Relaxed structures: Fm-3m Au(111) on Pnma GdScO3(001)

12 cells of Au(111) on 2 of GdScO3(001), with [10-1] along [100]; the film is strained by +4.7% and −1.3% in the plane and −2.2% along its normal. The learned potential PET-MAD placed the film on the substrate, for up to three pairs of terminations. DFT then relaxed up to 6 Å on each side of the interface, with the rest of the substrate held and the rest of the film rigid, and the same atoms of each slab alone.

The interface (Au60Gd28O84Sc28), relaxed in r2SCAN+rVV10:
200
Lattice="5.7402 0 0 0 15.8193 0 0 0 43.2" pbc="T T F"
O 2.095 0.186 6.977
O 2.091 3.765 6.971
O 2.095 8.096 6.977
O 2.091 11.675 6.971
O 0.332 5.931 7.231
O 0.332 13.841 7.231
Gd 3.09 1.98 7.702
Sc 0.225 3.996 7.747
Gd 3.09 9.889 7.702
Sc 0.225 11.906 7.747
Gd 2.606 5.934 7.751
Sc 0.225 7.867 7.753
Gd 2.606 13.844 7.751
Sc 0.225 15.776 7.753
O 5.368 1.976 8.023
O 5.368 9.886 8.023
O 4.079 4.5 8.816
O 4.083 7.359 8.818
O 4.079 12.41 8.816
O 4.083 15.268 8.818
O 1.089 4.39 9.505
O 1.095 7.461 9.503
O 1.089 12.3 9.505
O 1.095 15.37 9.503
O 2.531 1.977 9.773
O 2.531 9.886 9.773
Gd 5.375 5.927 10.284
Gd 5.375 13.837 10.284
Sc 2.909 3.97 10.446
Sc 2.911 7.892 10.446
Sc 2.909 11.88 10.446
Sc 2.911 15.802 10.446
Gd 0.374 1.979 10.559
Gd 0.374 9.888 10.559
O 3.208 5.932 11.151
O 3.208 13.842 11.151
O 4.622 0.579 11.489
O 4.623 3.38 11.488
O 4.622 8.488 11.489
O 4.623 11.29 11.488
O 1.757 0.512 12.103
O 1.757 3.443 12.103
O 1.757 8.422 12.103
O 1.757 11.352 12.103
O 0.299 5.932 12.464
O 0.299 13.842 12.464
Gd 3.228 1.977 13.045
Gd 3.228 9.887 13.045
Sc 0 0 13.144
Sc 0 3.955 13.144
Sc 0 7.91 13.144
Sc 0 11.864 13.144
Gd 2.512 5.932 13.244
Gd 2.512 13.842 13.244
O 5.441 1.977 13.824
O 5.441 9.887 13.824
O 3.983 4.467 14.185
O 3.983 7.398 14.185
O 3.983 12.376 14.185
O 3.983 15.307 14.185
O 1.113 4.467 14.829
O 1.113 7.398 14.829
O 1.113 12.376 14.829
O 1.113 15.307 14.829
O 2.571 1.977 15.19
O 2.571 9.887 15.19
Gd 5.382 5.932 15.771
Gd 5.382 13.842 15.771
Sc 2.87 0 15.87
Sc 2.87 3.955 15.87
Sc 2.87 7.91 15.87
Sc 2.87 11.864 15.87
Gd 0.358 1.977 15.97
Gd 0.358 9.887 15.97
O 3.169 5.932 16.55
O 3.169 13.842 16.55
O 4.627 0.512 16.911
O 4.627 3.443 16.911
O 4.627 8.422 16.911
O 4.627 11.352 16.911
O 1.757 0.512 17.555
O 1.757 3.443 17.555
O 1.757 8.422 17.555
O 1.757 11.352 17.555
O 0.299 5.932 17.916
O 0.299 13.842 17.916
Gd 3.228 1.977 18.496
Gd 3.228 9.887 18.496
Sc 0 0 18.596
Sc 0 3.955 18.596
Sc 0 7.91 18.596
Sc 0 11.864 18.596
Gd 2.512 5.932 18.695
Gd 2.512 13.842 18.695
O 5.441 1.977 19.276
O 5.441 9.887 19.276
O 3.983 4.467 19.637
O 3.983 7.398 19.637
O 3.983 12.376 19.637
O 3.983 15.307 19.637
O 1.142 4.49 20.249
O 1.143 15.285 20.249
O 1.114 7.403 20.277
O 1.115 12.372 20.276
O 2.572 1.978 20.661
O 2.577 9.888 20.657
Gd 5.372 5.905 21.215
Gd 5.372 13.87 21.217
Sc 2.853 0.016 21.319
Sc 2.852 3.94 21.32
Sc 2.857 7.92 21.302
Sc 2.857 11.858 21.303
Gd 0.355 1.979 21.448
Gd 0.365 9.888 21.428
O 3.149 5.944 21.958
O 3.149 13.833 21.961
O 4.714 0.338 22.201
O 4.714 3.622 22.2
O 4.638 8.399 22.33
O 4.642 11.382 22.324
O 1.677 0.52 23.005
O 1.674 3.439 23.005
O 1.718 8.402 23.011
O 1.715 11.369 23.008
O 0.297 5.942 23.469
O 0.298 13.837 23.471
Sc 5.576 0.01 23.98
Sc 5.569 3.954 23.98
Sc 5.654 7.921 24.019
Gd 3.204 9.887 24.001
Sc 5.654 11.857 24.017
Gd 2.541 5.976 24.059
Gd 2.542 13.809 24.066
Gd 3.002 1.98 24.205
O 5.276 1.983 24.425
O 5.467 9.889 24.568
O 3.69 4.235 24.744
O 3.697 15.549 24.747
O 3.796 7.648 24.801
O 3.792 12.127 24.787
Au 1.396 7.325 26.812
Au 1.351 12.505 26.821
Au 0.707 15.203 26.818
Au 4.952 1.998 26.938
Au 0.587 4.654 26.85
Au 4.293 7.225 26.931
Au 5.701 9.875 26.884
Au 4.234 12.434 26.944
Au 3.558 15.277 26.943
Au 1.961 1.972 26.982
Au 3.409 4.457 26.951
Au 2.761 9.893 27.023
Au 0.105 6.282 29.196
Au 2.987 6.254 29.196
Au 4.408 8.92 29.231
Au 0.163 11.512 29.219
Au 4.703 14.147 29.189
Au 1.833 14.168 29.211
Au 0.375 0.943 29.267
Au 3.265 0.995 29.268
Au 1.775 3.645 29.269
Au 4.667 3.63 29.259
Au 1.526 8.856 29.277
Au 3.031 11.565 29.287
Au 1.682 0.034 31.541
Au 4.552 0.034 31.541
Au 0.247 2.67 31.541
Au 3.117 2.67 31.541
Au 1.682 5.307 31.541
Au 4.552 5.307 31.541
Au 0.247 7.943 31.541
Au 3.117 7.943 31.541
Au 1.682 10.58 31.541
Au 4.552 10.58 31.541
Au 0.247 13.216 31.541
Au 3.117 13.216 31.541
Au 1.683 1.766 33.85
Au 4.553 1.766 33.85
Au 0.248 4.403 33.85
Au 3.118 4.403 33.85
Au 1.683 7.04 33.85
Au 4.553 7.04 33.85
Au 0.248 9.676 33.85
Au 3.118 9.676 33.85
Au 1.683 12.313 33.85
Au 4.553 12.313 33.85
Au 0.248 14.949 33.85
Au 3.118 14.949 33.85
Au 0.249 0.866 36.213
Au 3.119 0.866 36.213
Au 1.684 3.502 36.213
Au 4.554 3.502 36.213
Au 0.249 6.139 36.213
Au 3.119 6.139 36.213
Au 1.684 8.775 36.213
Au 4.554 8.775 36.213
Au 0.249 11.412 36.213
Au 3.119 11.412 36.213
Au 1.684 14.049 36.213
Au 4.554 14.049 36.213

The strained slab of Fm-3m Au(111) alone (Au60), relaxed in r2SCAN+rVV10:
60
Lattice="5.7402 0 0 0 15.8193 0 0 0 22.4" pbc="T T F"
Au 1.677 1.961 6.574
Au 4.547 1.961 6.574
Au 0.242 4.598 6.574
Au 3.112 4.598 6.574
Au 1.677 7.234 6.574
Au 4.547 7.234 6.574
Au 0.242 9.871 6.574
Au 3.112 9.871 6.574
Au 1.677 12.508 6.574
Au 4.547 12.508 6.574
Au 0.242 15.144 6.574
Au 3.112 15.144 6.574
Au 0.239 1.02 8.903
Au 3.11 1.02 8.903
Au 1.674 3.656 8.903
Au 4.545 3.656 8.903
Au 0.239 6.293 8.903
Au 3.11 6.293 8.903
Au 1.674 8.93 8.903
Au 4.545 8.93 8.903
Au 0.239 11.566 8.903
Au 3.11 11.566 8.903
Au 1.674 14.203 8.903
Au 4.545 14.203 8.903
Au 1.673 0.086 11.198
Au 4.543 0.086 11.198
Au 0.238 2.722 11.198
Au 3.108 2.722 11.198
Au 1.673 5.359 11.198
Au 4.543 5.359 11.198
Au 0.238 7.995 11.198
Au 3.108 7.995 11.198
Au 1.673 10.632 11.198
Au 4.543 10.632 11.198
Au 0.238 13.268 11.198
Au 3.108 13.268 11.198
Au 1.674 1.818 13.507
Au 4.544 1.818 13.507
Au 0.238 4.455 13.507
Au 3.109 4.455 13.507
Au 1.674 7.091 13.507
Au 4.544 7.091 13.507
Au 0.238 9.728 13.507
Au 3.109 9.728 13.507
Au 1.674 12.365 13.507
Au 4.544 12.365 13.507
Au 0.238 15.001 13.507
Au 3.109 15.001 13.507
Au 0.24 0.918 15.869
Au 3.11 0.918 15.869
Au 1.675 3.554 15.869
Au 4.545 3.554 15.869
Au 0.24 6.191 15.869
Au 3.11 6.191 15.869
Au 1.675 8.827 15.869
Au 4.545 8.827 15.869
Au 0.24 11.464 15.869
Au 3.11 11.464 15.869
Au 1.675 14.1 15.869
Au 4.545 14.1 15.869
